Relaxed structures from a DFT study of Re on Hf's site in HfO2 (P21/c)

They can include metastable forms and reference structures, such as a clean host or a free molecule. Learned potentials proposed many of the starting structures, and made any amorphous part.

A periodic cell (Hf47O96Re, charge -5), relaxed in HSE06:
144
Lattice="-4.2489 10.3633 -5.2169 4.2489 10.3633 5.2169 11.0918 -5.1816 -5.2374" pbc="T T T"
Hf 7.737 5.422 -8.96
O 6.166 6.52 -7.958
O 6.697 9.029 -7.799
O 6.652 3.862 -7.722
O 8.481 6.053 -7.058
O 8.497 11.222 -7.073
O 8.493 0.89 -7.036
O 3.364 6.038 -7.007
Hf 5.111 10.159 -6.767
Hf 5.077 4.913 -6.714
Hf 7.277 2.375 -6.291
Hf 2.199 7.556 -6.297
Hf 7.274 7.584 -6.314
O 9.018 -1.711 -6.042
O 3.882 3.374 -6.046
O 9.032 3.471 -6.042
O -1.15 8.5 -6.024
O 9.024 8.632 -6.048
O 3.84 8.71 -6.027
O 5.606 11.749 -5.545
O 10.868 -3.915 -5.371
O 10.881 1.273 -5.384
O 5.819 1.27 -5.298
O 5.715 6.411 -5.349
O 10.845 6.432 -5.337
O 0.631 6.457 -5.34
O 6.157 9.045 -5.269
O 0.604 11.626 -5.326
O 10.844 11.606 -5.342
O 6.207 3.914 -5.123
O 1.085 9.121 -5.068
O 8.018 12.09 -4.454
O 8.104 1.701 -4.429
O 8.011 6.91 -4.421
O 2.928 6.962 -4.412
O -2.186 12.141 -4.42
O 2.906 12.089 -4.443
Hf 9.796 -2.377 -4.187
Hf 9.784 2.812 -4.159
Hf 4.699 8.06 -4.175
Hf 4.713 13.133 -4.192
Hf 4.353 2.628 -4.132
Hf -0.479 7.958 -4.118
Hf 9.7 8.072 -4.093
Hf 9.706 13.14 -4.144
Hf -0.455 13.172 -4.137
Hf 12.004 0.208 -3.761
Hf 6.87 0.212 -3.716
Hf 1.79 5.405 -3.732
Hf 6.826 5.363 -3.725
Hf 11.981 5.426 -3.695
Hf 1.784 10.589 -3.67
Hf 6.877 15.758 -3.71
Hf 11.932 10.55 -3.649
O 3.603 4.49 -3.523
O 8.614 -0.875 -3.434
O 8.583 4.313 -3.445
O -1.627 9.516 -3.443
O 3.471 9.483 -3.396
O 8.613 9.59 -3.435
O 3.478 14.655 -3.421
O 8.587 14.675 -3.406
O 2.545 2.206 -3.265
Re 6.953 10.804 -3.149
O 10.464 1.315 -2.811
O 5.25 1.278 -2.713
O 0.213 6.518 -2.734
O 10.39 6.531 -2.729
O 5.323 6.555 -2.735
O 0.186 11.702 -2.72
O 5.005 11.731 -2.744
O 10.392 11.726 -2.699
O 5.315 16.87 -2.73
O 5.793 14.227 -2.554
O 5.786 -1.348 -2.457
O 5.784 3.833 -2.483
O 10.882 3.841 -2.522
O 0.648 3.882 -2.519
O 0.657 9.027 -2.481
O 5.828 9.025 -2.536
O 10.925 9.031 -2.502
O 0.672 14.198 -2.483
O 7.595 0.882 -1.845
O 2.505 6.039 -1.803
O 7.607 6.049 -1.825
O 12.708 6.061 -1.813
O 2.471 11.201 -1.773
O 2.495 16.379 -1.792
Hf 4.259 4.996 -1.563
Hf 4.212 -0.263 -1.459
O 2.358 0.541 -1.539
Hf -0.887 4.961 -1.541
Hf 9.327 4.966 -1.545
Hf -0.902 10.161 -1.52
Hf 4.317 10.173 -1.541
Hf 8.913 10.393 -1.526
Hf -0.895 15.322 -1.515
Hf 4.244 15.294 -1.535
Hf 6.484 12.536 -1.34
Hf 1.456 2.339 -1.247
Hf 11.549 2.328 -1.091
Hf 6.43 2.371 -1.106
Hf 1.363 7.574 -1.091
Hf 6.463 7.575 -1.099
Hf 11.504 7.614 -1.093
Hf 1.326 12.724 -1.061
Hf 1.32 17.905 -1.075
O 3.105 3.466 -0.842
O 8.114 3.508 -0.824
O 13.272 3.461 -0.824
O 8.187 8.614 -0.792
O 3.073 8.651 -0.804
O 3.039 13.81 -0.809
O 9.978 6.43 -0.12
O 4.89 6.45 -0.129
O 4.927 11.663 -0.098
O 7.606 11.352 0.032
O 0.264 3.936 0.058
O 5.359 3.938 0.122
O 10.492 3.952 0.069
O 0.258 9.115 0.117
O 5.386 9.122 0.104
O 0.225 14.285 0.123
O 5.309 14.365 0.105
O 0.237 19.462 0.114
O 10.526 9.029 0.223
O 2.097 6.912 0.792
O 7.193 6.891 0.801
O 12.322 6.888 0.792
O 2.08 12.09 0.813
O 2.037 17.262 0.836
Hf 3.82 8.021 1.078
Hf 8.929 7.994 1.098
Hf 3.849 13.177 1.069
Hf 6.035 5.387 1.524
Hf 6.134 10.663 1.518
O 2.643 4.328 1.785
O 2.595 9.491 1.806
O 2.598 14.672 1.801
O 7.733 9.445 1.878
O 4.451 6.506 2.492
O 4.392 11.666 2.481
O 4.912 9.003 2.705
Hf 3.37 10.159 3.688

A periodic cell (Hf47O96Re, charge -3), relaxed in HSE06:
144
Lattice="-4.2489 10.3633 -5.2169 4.2489 10.3633 5.2169 11.0918 -5.1816 -5.2374" pbc="T T T"
Re 7.934 5.643 -8.328
O 6.024 6.568 -7.844
O 6.664 9.067 -7.752
O 6.704 3.863 -7.724
O 8.453 0.822 -7.033
O 3.342 6.025 -7.006
O 8.476 11.224 -7.017
Hf 5.147 4.985 -6.75
Hf 5.089 10.135 -6.774
Hf 7.33 2.385 -6.333
Hf 2.19 7.549 -6.303
Hf 7.316 7.55 -6.307
O 8.052 5.675 -6.245
O 9.141 3.301 -6.129
O -1.168 8.594 -6.082
O 9.071 8.576 -6.063
O 9.004 -1.698 -6.031
O 3.909 3.467 -6.027
O 3.903 8.64 -6.032
O 10.737 -3.826 -5.482
O 5.735 11.633 -5.35
O 10.859 1.23 -5.341
O 5.743 1.253 -5.347
O 0.621 6.429 -5.332
O 10.824 6.445 -5.341
O 5.669 6.452 -5.274
O 0.623 11.611 -5.341
O 10.844 11.597 -5.345
O 6.208 3.904 -5.108
O 1.119 9.107 -5.123
O 6.205 9.142 -5.139
O 8.043 1.738 -4.421
O 2.915 6.923 -4.397
O -2.209 12.077 -4.43
O 2.925 12.085 -4.422
O 8.05 12.127 -4.421
Hf 9.789 2.808 -4.168
O 7.941 7.118 -4.215
Hf 9.824 13.248 -4.17
Hf 9.842 -2.432 -4.148
Hf 4.656 2.818 -4.143
Hf -0.477 8.044 -4.123
Hf 4.664 7.987 -4.142
Hf 9.762 7.987 -4.125
Hf -0.527 13.14 -4.128
Hf 4.641 13.166 -4.147
Hf 6.906 5.431 -3.761
Hf 6.893 0.21 -3.711
Hf 11.984 0.212 -3.715
Hf 1.743 5.412 -3.684
Hf 11.973 5.382 -3.721
Hf 1.73 10.565 -3.678
Hf 6.895 10.604 -3.728
Hf 11.983 10.591 -3.719
Hf 6.889 15.762 -3.687
O -1.53 9.627 -3.556
O 8.623 4.35 -3.481
O 8.655 9.599 -3.471
O 8.598 -0.882 -3.436
O 3.465 4.316 -3.415
O 3.481 9.51 -3.426
O 3.472 14.683 -3.434
O 8.597 14.679 -3.401
O 5.309 1.333 -2.734
O 10.424 1.349 -2.744
O 0.174 6.526 -2.718
O 5.297 6.519 -2.708
O 10.404 6.516 -2.73
O 0.216 11.721 -2.713
O 5.317 11.704 -2.746
O 10.432 11.734 -2.738
O 5.296 16.881 -2.734
O 5.789 -1.342 -2.511
O 0.658 3.834 -2.5
O 5.783 3.85 -2.51
O 10.883 3.855 -2.489
O 0.7 9.036 -2.496
O 5.803 9.031 -2.527
O 10.899 9.025 -2.51
O 0.67 14.219 -2.485
O 5.77 14.211 -2.501
O 2.505 0.85 -1.836
O 7.612 0.866 -1.819
O 7.588 5.995 -1.792
O 2.484 6.052 -1.796
O 12.709 6.051 -1.836
O 2.519 11.243 -1.809
O 7.607 11.226 -1.808
O 2.481 16.39 -1.803
Hf 4.227 10.148 -1.552
Hf -1.131 10.242 -1.63
Hf 4.217 -0.222 -1.533
Hf -0.895 4.954 -1.517
Hf 4.208 4.96 -1.526
Hf 9.33 4.968 -1.535
Hf 9.345 10.167 -1.546
Hf -0.887 15.326 -1.513
Hf 4.202 15.335 -1.527
Hf 1.304 2.324 -1.071
Hf 6.425 2.373 -1.093
Hf 11.557 2.385 -1.089
Hf 6.443 7.542 -1.115
Hf 1.288 7.597 -1.085
Hf 11.573 7.552 -1.091
Hf 1.303 12.721 -1.083
Hf 6.452 12.755 -1.097
Hf 1.303 17.964 -1.082
O 8.177 8.622 -0.859
O 3.039 3.441 -0.813
O 8.161 3.441 -0.835
O 13.206 3.519 -0.812
O 3.053 8.641 -0.821
O 3.045 13.812 -0.816
O 4.872 6.433 -0.113
O 9.983 6.437 -0.125
O 4.882 11.62 -0.142
O 0.189 19.406 -0.026
O 0.26 3.93 0.106
O 5.34 3.917 0.111
O 10.448 3.936 0.116
O 5.367 9.105 0.069
O 10.462 9.11 0.099
O 0.256 14.29 0.12
O 5.35 14.288 0.112
O 0.292 9.058 0.188
O 2.076 6.908 0.811
O 7.175 6.91 0.794
O 12.29 6.904 0.798
O 2.067 12.073 0.796
O 7.185 12.093 0.788
O 2.049 17.303 0.823
Hf 3.783 7.994 1.068
Hf 8.905 7.983 1.063
Hf 3.786 13.166 1.074
Hf 5.99 5.392 1.526
Hf 6.014 10.573 1.489
O 2.626 4.34 1.799
O 2.62 9.496 1.802
O 7.75 9.507 1.76
O 2.615 14.679 1.787
O 4.459 11.681 2.444
O 4.429 6.529 2.5
O 4.952 9.033 2.657
Hf 3.378 10.158 3.703

A periodic cell (Hf47O96Re, charge -2, net moment 3 μB), relaxed in HSE06:
144
Lattice="-4.2489 10.3633 -5.2169 4.2489 10.3633 5.2169 11.0918 -5.1816 -5.2374" pbc="T T T"
Hf 7.755 5.391 -8.926
O 6.168 6.508 -7.947
O 6.682 3.825 -7.728
O 6.664 9.03 -7.74
O 8.472 0.856 -7.026
O 8.476 6.052 -7.033
Re 2.436 7.57 -7.013
O 8.466 11.231 -7.029
O 3.346 5.835 -6.897
Hf 5.09 10.139 -6.758
Hf 5.12 4.916 -6.735
Hf 7.316 2.367 -6.315
Hf 7.288 7.558 -6.312
O 3.972 8.547 -6.138
O 9.034 -1.713 -6.048
O 3.967 3.369 -6.049
O 9.027 3.46 -6.027
O -1.242 8.632 -6.033
O 9.021 8.638 -6.046
O 10.884 -3.923 -5.363
O 10.853 6.438 -5.354
O 10.825 11.611 -5.352
O 0.617 11.7 -5.357
O 5.754 1.24 -5.344
O 10.839 1.255 -5.317
O 5.747 6.414 -5.333
O 5.728 11.622 -5.338
O 0.43 6.315 -5.176
O 6.237 3.913 -5.103
O 6.215 9.113 -5.137
O 0.955 9.251 -5.046
O 8.051 1.744 -4.416
O 8.052 6.904 -4.429
O -2.175 12.093 -4.405
O 2.927 12.111 -4.423
O 8.037 12.08 -4.422
Hf 9.781 -2.381 -4.168
O 2.92 6.899 -4.224
Hf 4.553 7.945 -4.177
Hf -0.412 7.967 -4.168
Hf 9.769 7.988 -4.156
Hf 4.643 2.805 -4.13
Hf 9.77 2.817 -4.136
Hf -0.453 13.179 -4.141
Hf 4.653 13.202 -4.125
Hf 9.761 13.165 -4.148
Hf 6.87 0.234 -3.722
Hf 11.982 0.224 -3.706
Hf 1.738 5.43 -3.714
Hf 6.872 5.404 -3.692
Hf 11.991 5.402 -3.726
Hf 1.744 10.591 -3.716
Hf 6.85 10.56 -3.711
Hf 11.992 10.586 -3.716
Hf 6.912 15.823 -3.648
O 8.6 -0.863 -3.459
O 3.493 9.544 -3.466
O 3.478 4.296 -3.417
O 8.6 4.323 -3.413
O -1.644 9.489 -3.4
O 8.588 9.487 -3.435
O 3.461 14.673 -3.405
O 8.613 14.658 -3.416
O 10.413 1.342 -2.723
O 5.311 1.364 -2.733
O 0.181 6.534 -2.652
O 5.317 6.516 -2.721
O 10.424 6.517 -2.738
O 0.186 11.702 -2.728
O 5.305 11.7 -2.733
O 10.414 11.69 -2.736
O 5.147 16.843 -2.698
O 5.723 -1.199 -2.555
O 0.655 3.834 -2.496
O 5.801 3.865 -2.501
O 10.906 3.853 -2.504
O 0.685 9.03 -2.475
O 5.778 9.027 -2.509
O 10.9 9.022 -2.526
O 0.662 14.206 -2.501
O 5.783 14.203 -2.496
O 12.745 6.061 -1.872
O 2.487 0.87 -1.804
O 7.615 0.86 -1.812
O 7.633 6.07 -1.813
O 2.495 11.227 -1.796
O 7.606 11.202 -1.818
O 2.45 16.381 -1.777
O 2.455 5.989 -1.733
Hf 4.201 -0.219 -1.485
Hf -0.879 4.976 -1.522
Hf 4.207 4.975 -1.533
Hf 9.348 4.979 -1.519
Hf -0.892 10.137 -1.538
Hf 4.217 10.148 -1.547
Hf 9.336 10.142 -1.546
Hf -0.899 15.33 -1.528
Hf 4.236 15.36 -1.466
Hf 1.332 2.38 -1.094
Hf 6.445 2.389 -1.099
Hf 11.54 2.382 -1.083
Hf 1.323 7.551 -1.082
Hf 6.432 7.563 -1.098
Hf 11.575 7.551 -1.107
Hf 1.334 12.741 -1.091
Hf 6.442 12.736 -1.101
Hf 1.316 17.914 -1.076
O 3.052 3.452 -0.808
O 8.164 3.479 -0.812
O 13.264 3.463 -0.825
O 3.057 8.624 -0.832
O 8.163 8.644 -0.809
O 3.045 13.815 -0.797
O 4.865 6.453 -0.122
O 10.013 6.468 -0.113
O 4.871 11.607 -0.127
O 0.251 3.931 0.111
O 5.354 3.956 0.104
O 10.463 3.951 0.107
O 0.239 9.106 0.12
O 5.353 9.105 0.103
O 10.495 9.106 0.081
O 5.392 14.24 0.11
O 0.24 14.292 0.107
O 0.22 19.477 0.115
O 12.445 6.782 0.665
O 2.054 6.928 0.829
O 7.181 6.901 0.789
O 2.066 12.091 0.799
O 7.185 12.066 0.799
O 2.013 17.307 0.832
Hf 3.789 7.985 1.078
Hf 8.915 7.991 1.072
Hf 3.796 13.172 1.079
Hf 6.021 5.403 1.529
Hf 6.01 10.569 1.517
O 2.611 4.33 1.795
O 2.616 9.499 1.788
O 7.691 9.469 1.81
O 2.613 14.682 1.803
O 4.424 6.517 2.488
O 4.438 11.692 2.484
O 4.905 9.024 2.72
Hf 3.354 10.151 3.691

A periodic cell (Hf47O96Re, net moment 3 μB), relaxed in HSE06:
144
Lattice="-4.2489 10.3633 -5.2169 4.2489 10.3633 5.2169 11.0918 -5.1816 -5.2374" pbc="T T T"
Hf 7.732 5.397 -8.924
O 6.165 6.524 -7.951
O 6.627 3.869 -7.717
O 6.662 9.034 -7.731
O 8.48 0.882 -7.045
O 3.296 6.145 -7.009
O 8.485 6.059 -7.045
O 8.479 11.247 -7.045
Hf 5.106 10.171 -6.767
Hf 5.03 5.004 -6.744
Hf 7.291 2.384 -6.32
Hf 7.308 7.558 -6.324
Re 2.271 7.653 -6.119
O 9.024 -1.71 -6.036
O 3.89 3.482 -6.014
O 9.013 3.468 -6.037
O -1.203 8.65 -6.005
O 9.019 8.65 -6.036
O 3.944 8.657 -6.027
O 10.852 -3.926 -5.351
O 10.853 1.259 -5.362
O 10.854 6.441 -5.358
O 0.662 6.486 -5.383
O 5.732 1.26 -5.343
O 5.735 6.456 -5.338
O 0.626 11.593 -5.332
O 5.75 11.63 -5.349
O 10.848 11.629 -5.343
O 6.204 3.935 -5.118
O 1.166 9.092 -5.109
O 6.228 9.119 -5.115
O 8.04 1.711 -4.432
O 2.972 6.888 -4.425
O 8.044 6.902 -4.431
O -2.182 12.078 -4.419
O 2.947 12.063 -4.435
O 8.049 12.1 -4.424
Hf 9.763 -2.375 -4.152
Hf 9.761 2.803 -4.159
Hf 9.765 7.989 -4.152
Hf 4.655 2.798 -4.142
Hf -0.466 7.981 -4.139
Hf 4.711 8.004 -4.115
Hf -0.466 13.163 -4.135
Hf 4.652 13.174 -4.14
Hf 9.754 13.198 -4.128
Hf 6.88 0.195 -3.706
Hf 11.99 0.214 -3.721
Hf 1.755 5.377 -3.708
Hf 6.876 5.391 -3.709
Hf 11.987 5.397 -3.723
Hf 1.774 10.587 -3.687
Hf 6.886 10.595 -3.705
Hf 11.978 10.584 -3.709
Hf 6.836 15.801 -3.706
O 8.604 -0.865 -3.426
O 3.474 4.305 -3.417
O 8.589 4.306 -3.431
O -1.64 9.487 -3.409
O 3.482 9.473 -3.411
O 8.593 9.498 -3.424
O 3.429 14.622 -3.409
O 8.559 14.695 -3.386
O 5.169 16.734 -2.892
O 10.425 6.514 -2.758
O 5.314 1.302 -2.732
O 10.419 1.336 -2.746
O 0.196 6.506 -2.748
O 5.31 6.513 -2.73
O 0.2 11.696 -2.725
O 5.305 11.685 -2.736
O 10.417 11.711 -2.735
O 5.796 -1.448 -2.468
O 0.677 3.848 -2.507
O 5.78 3.832 -2.506
O 10.901 3.846 -2.519
O 0.671 9.024 -2.507
O 5.799 9.028 -2.504
O 10.896 9.035 -2.511
O 0.658 14.21 -2.496
O 5.784 14.187 -2.509
O 2.517 0.862 -1.813
O 7.617 0.857 -1.818
O 7.613 6.043 -1.821
O 2.506 6.056 -1.829
O 12.739 6.062 -1.842
O 2.512 11.239 -1.814
O 7.619 11.242 -1.817
O 2.491 16.416 -1.813
Hf 4.239 15.356 -1.56
Hf 4.236 -0.25 -1.543
Hf -0.898 4.966 -1.528
Hf 4.217 4.957 -1.529
Hf 9.335 4.963 -1.543
Hf -0.892 10.148 -1.526
Hf 4.226 10.147 -1.526
Hf 9.328 10.14 -1.526
Hf -0.897 15.336 -1.52
Hf 1.33 2.365 -1.093
Hf 6.44 2.361 -1.093
Hf 11.558 2.39 -1.1
Hf 6.444 7.547 -1.087
Hf 1.332 7.555 -1.096
Hf 11.561 7.559 -1.115
Hf 1.335 12.75 -1.089
Hf 6.434 12.739 -1.097
Hf 1.324 17.916 -1.085
O 3.04 3.459 -0.806
O 8.154 3.457 -0.818
O 13.263 3.487 -0.8
O 3.042 8.648 -0.805
O 8.155 8.636 -0.816
O 3.044 13.833 -0.804
O 10.002 6.455 -0.176
O 4.859 6.428 -0.123
O 4.877 11.621 -0.12
O 0.243 3.925 0.107
O 5.348 3.91 0.105
O 10.455 3.942 0.098
O 0.238 9.105 0.105
O 5.353 9.105 0.107
O 10.464 9.107 0.109
O 0.238 14.292 0.115
O 5.348 14.303 0.101
O 0.238 19.471 0.123
O 2.071 6.897 0.79
O 7.156 6.897 0.785
O 12.3 6.903 0.772
O 2.075 12.078 0.793
O 7.185 12.08 0.795
O 2.08 17.255 0.798
Hf 8.904 7.946 1.084
Hf 3.788 7.985 1.081
Hf 3.782 13.175 1.071
Hf 6 5.386 1.521
Hf 6.02 10.575 1.522
O 2.609 4.309 1.805
O 2.61 9.482 1.81
O 7.743 9.482 1.799
O 2.603 14.669 1.81
O 4.432 6.516 2.496
O 4.45 11.696 2.49
O 4.925 9.027 2.722
Hf 3.357 10.151 3.69

A periodic cell (Hf47O96Re, charge +1, net moment 2 μB), relaxed in HSE06:
144
Lattice="-4.2489 10.3633 -5.2169 4.2489 10.3633 5.2169 11.0918 -5.1816 -5.2374" pbc="T T T"
Re 7.718 5.404 -8.902
O 6.216 6.481 -7.993
O 6.714 3.918 -7.771
O 6.632 9.02 -7.728
O 8.454 6.06 -7.165
O 8.484 0.872 -7.04
O 3.384 6.072 -7.043
O 8.481 11.231 -7.045
Hf 5.074 4.965 -6.753
Hf 5.076 10.16 -6.753
Hf 7.318 2.382 -6.318
Hf 2.189 7.564 -6.311
Hf 7.297 7.583 -6.317
O 9.044 -1.743 -6.04
O 3.905 3.467 -6.029
O 9.02 3.491 -6.048
O -1.198 8.641 -6.026
O 9.022 8.636 -6.044
O 3.904 8.657 -6.025
O 10.85 1.253 -5.353
O 5.739 6.448 -5.365
O 10.841 6.433 -5.364
O 10.859 11.639 -5.351
O 5.742 1.259 -5.344
O 0.609 6.454 -5.33
O 0.624 11.622 -5.336
O 5.746 11.622 -5.341
O 10.904 -3.993 -5.243
O 6.218 3.925 -5.135
O 1.103 9.109 -5.108
O 6.225 9.103 -5.119
O 8.074 6.863 -4.482
O 8.055 1.722 -4.448
O 2.936 6.893 -4.43
O -2.205 12.015 -4.397
O 2.939 12.077 -4.429
O 8.062 12.084 -4.431
Hf -0.475 7.982 -4.153
Hf 9.768 7.989 -4.151
Hf 9.754 -2.362 -4.146
Hf 4.648 2.803 -4.144
Hf 9.771 2.809 -4.149
Hf 4.646 7.988 -4.141
Hf -0.467 13.158 -4.122
Hf 4.654 13.174 -4.14
Hf 9.776 13.184 -4.149
Hf 6.868 0.222 -3.712
Hf 11.987 0.215 -3.714
Hf 1.758 5.396 -3.698
Hf 6.874 5.394 -3.713
Hf 11.992 5.393 -3.71
Hf 1.762 10.584 -3.708
Hf 6.876 10.585 -3.704
Hf 11.984 10.582 -3.707
Hf 6.872 15.761 -3.706
O -1.756 9.532 -3.457
O 8.587 -0.865 -3.428
O 3.469 4.299 -3.408
O 8.588 4.3 -3.421
O 3.46 9.479 -3.409
O 8.587 9.482 -3.424
O 3.471 14.667 -3.409
O 8.592 14.665 -3.412
O 5.304 1.336 -2.732
O 10.423 1.337 -2.738
O 0.193 6.517 -2.728
O 5.306 6.51 -2.74
O 10.431 6.521 -2.741
O 0.181 11.69 -2.728
O 5.301 11.698 -2.726
O 10.427 11.736 -2.729
O 5.311 16.879 -2.727
O 5.786 -1.329 -2.508
O 0.673 3.839 -2.495
O 5.786 3.849 -2.509
O 10.906 3.849 -2.511
O 0.592 9.034 -2.517
O 5.78 9.03 -2.507
O 10.901 9.041 -2.51
O 0.667 14.202 -2.502
O 5.787 14.214 -2.504
O 2.506 0.876 -1.817
O 7.619 0.886 -1.829
O 2.498 6.049 -1.808
O 12.741 6.049 -1.816
O 7.629 6.072 -1.843
O 2.49 11.23 -1.813
O 7.618 11.241 -1.823
O 2.501 16.419 -1.816
Hf 4.222 -0.211 -1.534
Hf -0.889 4.963 -1.527
Hf 4.213 4.959 -1.529
Hf 9.334 4.966 -1.538
Hf 4.215 10.146 -1.527
Hf 9.331 10.149 -1.533
Hf -0.888 10.162 -1.527
Hf -0.891 15.334 -1.526
Hf 4.219 15.33 -1.529
Hf 1.33 2.364 -1.079
Hf 6.439 2.381 -1.095
Hf 11.561 2.375 -1.097
Hf 1.319 7.554 -1.09
Hf 6.44 7.557 -1.099
Hf 11.553 7.556 -1.103
Hf 1.33 12.741 -1.087
Hf 6.435 12.737 -1.092
Hf 1.34 17.917 -1.093
O 3.028 3.443 -0.785
O 8.151 3.477 -0.803
O 13.306 3.45 -0.817
O 3.029 8.647 -0.807
O 8.154 8.653 -0.808
O 3.041 13.827 -0.8
O 4.874 6.436 -0.127
O 9.991 6.438 -0.127
O 4.865 11.621 -0.106
O 0.24 3.909 0.119
O 5.339 3.918 0.11
O 10.475 3.923 0.1
O 0.241 9.11 0.107
O 5.346 9.105 0.109
O 10.471 9.105 0.098
O 0.232 14.294 0.114
O 5.349 14.294 0.107
O 0.293 19.528 0.155
O 2.066 6.894 0.792
O 7.188 6.891 0.784
O 12.304 6.897 0.785
O 2.061 12.086 0.804
O 7.182 12.077 0.79
O 2.071 17.265 0.801
Hf 3.785 7.982 1.077
Hf 8.9 7.988 1.074
Hf 3.784 13.171 1.087
Hf 6.008 5.394 1.511
Hf 6.007 10.577 1.523
O 2.599 4.292 1.812
O 2.614 9.486 1.812
O 7.718 9.487 1.8
O 2.609 14.678 1.805
O 4.439 6.507 2.486
O 4.428 11.698 2.53
O 4.918 9.022 2.728
Hf 3.36 10.142 3.693

A periodic cell (Hf47O96Re, charge +2, net moment 1 μB), relaxed in HSE06:
144
Lattice="-4.2489 10.3633 -5.2169 4.2489 10.3633 5.2169 11.0918 -5.1816 -5.2374" pbc="T T T"
Hf 7.765 5.424 -8.913
O 6.163 6.496 -7.952
O 6.581 3.796 -7.805
O 6.649 9.023 -7.726
O 8.412 0.863 -7.059
O 3.39 6.025 -7.088
O 8.46 6.038 -7.037
O 8.479 11.261 -7.032
Hf 5.089 10.14 -6.753
Hf 5.1 4.991 -6.712
Hf 7.308 2.382 -6.309
Hf 2.2 7.551 -6.319
Hf 7.307 7.567 -6.307
O 9.014 -1.725 -6.034
O 3.913 3.477 -6.046
O 9.006 3.466 -6.038
O 3.912 8.637 -6.033
O -1.238 8.68 -6.005
O 9.016 8.652 -6.037
O 5.747 1.252 -5.38
O 10.837 1.256 -5.356
O 10.846 6.453 -5.354
O 10.881 -3.955 -5.346
O 0.625 6.442 -5.348
O 5.738 6.434 -5.334
O 0.635 11.625 -5.34
O 5.856 11.623 -5.312
O 10.799 11.7 -5.327
O 6.233 3.934 -5.138
O 1.105 9.099 -5.118
O 6.209 9.1 -5.108
O 11.222 14.222 -5.031
O 2.946 6.876 -4.452
O 8.046 1.716 -4.439
O 8.051 6.909 -4.427
O -2.172 12.091 -4.411
O 2.959 12.064 -4.438
O 8.249 12.111 -4.383
Hf 9.762 2.803 -4.154
Hf 9.768 7.993 -4.157
Re 9.748 13.218 -4.153
Hf 9.763 -2.381 -4.148
Hf 4.652 2.807 -4.149
Hf -0.458 7.989 -4.139
Hf 4.64 7.988 -4.137
Hf -0.45 13.179 -4.134
Hf 4.65 13.17 -4.134
Hf 6.877 0.208 -3.708
Hf 11.981 0.211 -3.719
Hf 1.756 5.396 -3.701
Hf 6.881 5.403 -3.695
Hf 11.98 5.401 -3.718
Hf 6.865 10.543 -3.67
Hf 1.76 10.577 -3.704
Hf 11.975 10.597 -3.736
Hf 6.822 15.78 -3.731
O 8.677 14.568 -3.484
O 8.588 -0.892 -3.415
O 3.473 4.299 -3.418
O 8.602 4.317 -3.423
O -1.655 9.478 -3.4
O 3.469 9.478 -3.404
O 8.578 9.489 -3.424
O 3.486 14.671 -3.417
O 10.321 11.801 -2.854
O 5.319 1.334 -2.745
O 10.416 1.335 -2.731
O 0.18 6.513 -2.728
O 5.312 6.531 -2.724
O 10.429 6.528 -2.735
O 0.188 11.695 -2.727
O 5.307 11.703 -2.728
O 5.317 16.876 -2.744
O 5.782 -1.336 -2.505
O 0.653 3.85 -2.498
O 10.912 3.838 -2.502
O 5.793 3.851 -2.516
O 0.667 9.029 -2.502
O 5.8 9.055 -2.505
O 10.883 9.065 -2.517
O 0.672 14.214 -2.506
O 5.807 14.219 -2.513
O 2.507 0.895 -1.82
O 7.636 0.873 -1.824
O 12.722 6.037 -1.818
O 2.508 6.068 -1.829
O 7.621 6.057 -1.813
O 2.502 11.247 -1.82
O 7.613 11.244 -1.829
O 2.51 16.424 -1.82
Hf 4.22 -0.208 -1.529
Hf -0.913 4.969 -1.533
Hf 4.221 4.968 -1.536
Hf 9.328 4.968 -1.541
Hf -0.886 10.148 -1.521
Hf 9.307 10.136 -1.532
Hf 4.207 10.155 -1.518
Hf -0.905 15.342 -1.53
Hf 4.22 15.324 -1.525
Hf 1.336 2.39 -1.087
Hf 6.45 2.375 -1.102
Hf 11.539 2.383 -1.125
Hf 1.325 7.554 -1.091
Hf 6.43 7.556 -1.085
Hf 11.547 7.567 -1.104
Hf 1.324 12.742 -1.096
Hf 6.436 12.745 -1.088
Hf 1.342 17.904 -1.097
O 8.187 3.449 -0.813
O 3.039 3.482 -0.793
O 3.028 8.662 -0.783
O 8.147 8.659 -0.804
O 3.038 13.833 -0.803
O 13.32 3.428 -0.7
O 4.868 6.437 -0.114
O 9.984 6.432 -0.118
O 4.872 11.625 -0.111
O 0.227 3.922 0.114
O 5.368 3.923 0.098
O 10.504 3.915 0.106
O 0.227 9.113 0.113
O 5.344 9.104 0.121
O 10.467 9.093 0.102
O 0.231 14.329 0.097
O 5.351 14.288 0.104
O 12.322 6.845 0.766
O 2.065 6.89 0.794
O 7.185 6.898 0.789
O 2.067 12.075 0.799
O 7.195 12.077 0.782
O 2.073 17.253 0.778
Hf 3.778 7.982 1.089
Hf 8.888 8 1.082
Hf 3.776 13.176 1.081
Hf 6.009 5.393 1.51
Hf 6.009 10.586 1.52
O 2.605 4.313 1.82
O 7.715 9.49 1.809
O 2.588 14.681 1.8
O 2.58 9.453 1.857
O 4.446 6.514 2.502
O 4.424 11.693 2.499
O 4.913 9.042 2.76
Hf 3.358 10.188 3.676
